Relaxed structures from a DFT study of the aqueous equilibrium [WO2Cl(OH)2(H2O)]⁻ ⇌ [WO2Cl(OH)3]²⁻ + H⁺

They can include metastable forms and fragments. Learned potentials proposed many of the starting structures.

A dissolved species (1 Cl, 3 H, 5 O and 1 W atoms, charge -2, singlet), relaxed in B3LYP-D4 in a continuum of water:
10
pbc="F F F"
W 0.622 0.12 -0.29
Cl -1.901 1.298 0.519
O 1.082 0.202 1.648
O -0.51 -1.457 0.352
O 1.934 -0.828 -0.937
O -0.476 0.099 -1.94
O 1.165 1.796 -0.421
H 0.769 -0.583 2.12
H -1.337 0.529 -1.8
H -1.349 -1.176 0.75

A dissolved species (1 Cl, 1 H, 4 O and 1 W atoms, charge -2, singlet), relaxed in B3LYP-D4 in a continuum of water:
7
pbc="F F F"
W 0.111 0.129 -0.099
Cl 2.173 0.651 -1.736
O -1.416 -0.141 1.112
O -0.534 -0.803 -1.473
O 1.335 -0.664 0.925
O -0.079 1.9 -0.055
H -1.59 -1.072 1.326

A dissolved species (1 Cl, 3 H, 5 O and 1 W atoms, charge -2, singlet), relaxed in B3LYP-D4 in a continuum of water:
10
pbc="F F F"
W -0.582 -0.131 0.096
Cl 1.809 0.356 -1.428
O -0.91 1.627 -0.764
O -2.003 -0.094 1.108
O 0.428 -1.696 0.833
O -1.056 -1.123 -1.29
O 0.645 0.819 1.406
H 1.566 0.87 1.109
H 0.294 -2.493 0.301
H -0.19 1.865 -1.371
